Relaxed structures: R-3m RbNdSe2(0001) on F-43m InP(111)A

4 cells of RbNdSe2(0001) on 4 of InP(111)A, with [11-20] along [10-1]; the film is strained by −4.2% and −4.2% in the plane and +3.6% along its normal. The learned potential PET-MAD placed the film on the substrate, for up to three pairs of terminations. DFT then relaxed up to 6 Å on each side of the interface, with the rest of the substrate held and the rest of the film rigid, and the same atoms of each slab alone.

The interface (28 In, 12 Nd, 28 P, 12 Rb and 24 Se atoms), relaxed in r2SCAN+rVV10:
104
Lattice="8.3241 0 0 4.162 7.2089 0 0 0 64" pbc="T T F"
In 2.091 1.187 7.659
P 10.403 6.005 8.737
P 8.444 2.329 8.946
P 4.055 2.339 8.954
P 6.247 6.134 8.958
In 6.249 3.601 9.47
In 10.407 3.769 9.88
In 8.472 7.127 9.885
In 12.339 7.119 9.881
P 6.243 3.603 12.165
P 2.084 3.61 12.41
P 4.159 7.205 12.409
P 8.328 7.207 12.411
In 2.081 1.202 13.178
In 6.243 1.202 13.178
In 4.162 4.806 13.178
In 8.324 4.806 13.178
P 2.081 1.202 15.727
P 6.243 1.202 15.727
P 4.162 4.806 15.727
P 8.324 4.806 15.727
In 4.162 2.403 16.577
In 8.324 2.403 16.577
In 6.243 6.007 16.577
In 10.405 6.007 16.577
P 4.162 2.403 19.125
P 8.324 2.403 19.125
P 6.243 6.007 19.125
P 10.405 6.007 19.125
In 0 0 19.975
In 4.162 0 19.975
In 2.081 3.604 19.975
In 6.243 3.604 19.975
P 0 0 22.524
P 4.162 0 22.524
P 2.081 3.604 22.524
P 6.243 3.604 22.524
In 2.081 1.202 23.373
In 6.243 1.202 23.373
In 4.162 4.806 23.373
In 8.324 4.806 23.373
P 2.078 1.213 25.942
P 6.265 1.214 25.939
P 4.174 4.796 25.924
P 8.332 4.804 25.954
In 4.171 2.399 26.779
In 6.227 6.018 26.795
In 10.438 6.016 26.784
In 8.332 2.396 26.873
P 4.172 2.391 29.412
P 5.978 6.189 29.38
P 10.722 6.2 29.361
In 8.348 6.975 29.438
P 8.327 2.22 29.481
In 10.298 3.762 29.649
In 6.367 3.757 29.659
Rb 2.038 0.917 32.236
Rb 6.425 0.89 32.232
Se 2.145 3.403 34.281
Se 6.342 3.394 34.266
Se 8.399 6.942 34.307
Se 4.242 6.924 34.394
Nd 4.242 2.186 35.946
Nd 8.403 2.18 35.995
Nd 6.332 5.747 36.017
Nd 10.475 5.753 36.022
Se 2.175 0.972 37.679
Se 6.309 0.976 37.683
Se 4.242 4.555 37.7
Se 8.404 4.56 37.722
Rb 2.16 3.366 40.08
Rb 6.322 3.366 40.08
Rb 4.242 6.971 40.08
Rb 8.403 6.971 40.08
Se 4.24 2.165 42.483
Se 8.402 2.165 42.483
Se 6.321 5.769 42.483
Se 10.483 5.769 42.483
Nd 2.16 0.964 44.184
Nd 6.322 0.964 44.184
Nd 4.241 4.568 44.184
Nd 8.403 4.568 44.184
Se 2.162 3.367 45.887
Se 6.323 3.367 45.887
Se 4.242 6.972 45.887
Se 8.405 6.972 45.887
Rb 4.241 2.165 48.288
Rb 8.403 2.165 48.288
Rb 6.322 5.769 48.288
Rb 10.484 5.769 48.288
Se 2.159 0.963 50.691
Se 6.321 0.963 50.691
Se 4.24 4.568 50.691
Se 8.402 4.568 50.691
Nd 2.157 3.379 52.431
Nd 6.319 3.379 52.431
Nd 4.239 6.957 52.432
Nd 8.401 6.957 52.432
Se 4.241 2.183 54.172
Se 8.403 2.183 54.172
Se 6.324 5.753 54.162
Se 10.486 5.753 54.162
Rb 2.162 0.948 56.268
Rb 6.324 0.948 56.268

The strained slab of R-3m RbNdSe2(0001) alone (12 Nd, 12 Rb and 24 Se atoms), relaxed in r2SCAN+rVV10:
48
Lattice="8.3241 0 0 4.162 7.2089 0 0 0 38.4" pbc="T T F"
Rb 2.172 0.984 7.255
Rb 6.334 0.984 7.255
Se 2.17 3.396 9.305
Se 6.332 3.396 9.305
Se 4.252 6.96 9.305
Se 8.414 6.96 9.305
Nd 4.252 2.192 10.996
Nd 8.414 2.192 10.996
Nd 6.334 5.762 11.002
Nd 10.496 5.762 11.002
Se 2.173 0.968 12.684
Se 6.335 0.968 12.684
Se 4.255 4.584 12.695
Se 8.417 4.584 12.695
Rb 2.173 3.375 15.08
Rb 6.335 3.375 15.08
Rb 4.254 6.979 15.08
Rb 8.416 6.979 15.08
Se 4.252 2.173 17.483
Se 8.414 2.173 17.483
Se 6.333 5.777 17.483
Se 10.495 5.777 17.483
Nd 2.172 0.972 19.184
Nd 6.334 0.972 19.184
Nd 4.253 4.576 19.184
Nd 8.415 4.576 19.184
Se 2.174 3.375 20.887
Se 6.336 3.375 20.887
Se 4.255 6.98 20.887
Se 8.417 6.98 20.887
Rb 4.254 2.173 23.288
Rb 8.416 2.173 23.288
Rb 6.335 5.778 23.288
Rb 10.497 5.778 23.288
Se 2.171 0.971 25.691
Se 6.333 0.971 25.691
Se 4.252 4.576 25.691
Se 8.414 4.576 25.691
Nd 2.169 3.387 27.432
Nd 6.332 3.387 27.432
Nd 4.252 6.965 27.433
Nd 8.414 6.965 27.433
Se 4.253 2.191 29.172
Se 8.415 2.191 29.172
Se 6.337 5.761 29.162
Se 10.498 5.761 29.162
Rb 2.174 0.956 31.268
Rb 6.336 0.956 31.268

The interface (28 In, 12 Nd, 28 P, 12 Rb and 24 Se atoms), relaxed in r2SCAN+rVV10:
104
Lattice="8.3241 0 0 4.162 7.2089 0 0 0 64" pbc="T T F"
P 4.209 2.432 6.941
P 8.28 2.431 6.938
P 6.242 5.951 6.938
In 0.385 0.223 8.039
In 3.786 0.215 8.032
In 2.081 3.165 8.038
In 6.245 3.604 8.014
P 10.407 3.626 10.549
P 8.344 7.197 10.548
P 12.468 7.197 10.549
P 6.245 3.603 10.576
In 2.082 1.201 11.414
In 6.243 1.217 11.399
In 4.178 4.798 11.399
In 8.311 4.798 11.399
P 2.081 1.202 13.955
P 6.243 1.202 13.955
P 4.162 4.806 13.955
P 8.324 4.806 13.955
In 4.162 2.403 14.804
In 8.324 2.403 14.804
In 6.243 6.007 14.804
In 10.405 6.007 14.804
P 4.162 2.403 17.353
P 8.324 2.403 17.353
P 6.243 6.007 17.353
P 10.405 6.007 17.353
In 0 0 18.203
In 4.162 0 18.203
In 2.081 3.604 18.203
In 6.243 3.604 18.203
P 0 0 20.751
P 4.162 0 20.751
P 2.081 3.604 20.751
P 6.243 3.604 20.751
In 2.081 1.202 21.601
In 6.243 1.202 21.601
In 4.162 4.806 21.601
In 8.324 4.806 21.601
P 2.081 1.202 24.15
P 6.243 1.202 24.15
P 4.162 4.806 24.15
P 8.324 4.806 24.15
In 4.157 2.405 24.92
In 8.328 2.405 24.91
In 10.405 6.003 24.919
In 6.243 6.008 25.234
P 8.285 2.389 27.444
P 4.185 2.408 27.458
P 10.414 6.041 27.457
In 10.39 3.606 27.701
P 6.251 6.017 28.059
In 4.37 0.126 28.625
In 8.132 0.119 28.641
In 6.244 3.39 28.642
P 6.244 1.219 30.21
Rb 4.21 1.926 32.932
Rb 8.309 1.918 32.929
Se 2.097 3.159 35.109
Se 6.261 3.162 35.125
Se 4.176 6.745 35.127
Se 8.339 6.746 35.127
Nd 2.098 0.737 36.791
Nd 6.26 0.736 36.796
Nd 4.178 4.366 36.785
Nd 8.343 4.367 36.785
Se 4.177 1.959 38.498
Se 8.342 1.959 38.498
Se 6.26 5.548 38.501
Se 10.422 5.548 38.503
Rb 2.098 3.154 40.88
Rb 6.26 3.154 40.88
Rb 4.179 6.758 40.88
Rb 8.341 6.758 40.88
Se 2.096 0.751 43.282
Se 6.258 0.751 43.282
Se 4.177 4.356 43.282
Se 8.339 4.356 43.282
Nd 4.178 1.952 44.984
Nd 8.341 1.952 44.984
Nd 6.259 5.557 44.984
Nd 10.422 5.557 44.984
Se 2.099 3.153 46.687
Se 6.261 3.153 46.687
Se 4.18 6.758 46.687
Se 8.342 6.758 46.687
Rb 2.098 0.751 49.088
Rb 6.26 0.751 49.088
Rb 4.179 4.356 49.088
Rb 8.341 4.356 49.088
Se 4.177 1.953 51.491
Se 8.339 1.953 51.491
Se 6.258 5.557 51.491
Se 10.42 5.557 51.491
Nd 2.096 3.168 53.232
Nd 6.258 3.168 53.232
Nd 4.176 6.746 53.231
Nd 8.338 6.746 53.231
Se 2.097 0.733 54.972
Se 6.259 0.733 54.972
Se 4.181 4.372 54.962
Se 8.343 4.372 54.962
Rb 4.181 1.968 57.068
Rb 8.343 1.968 57.068
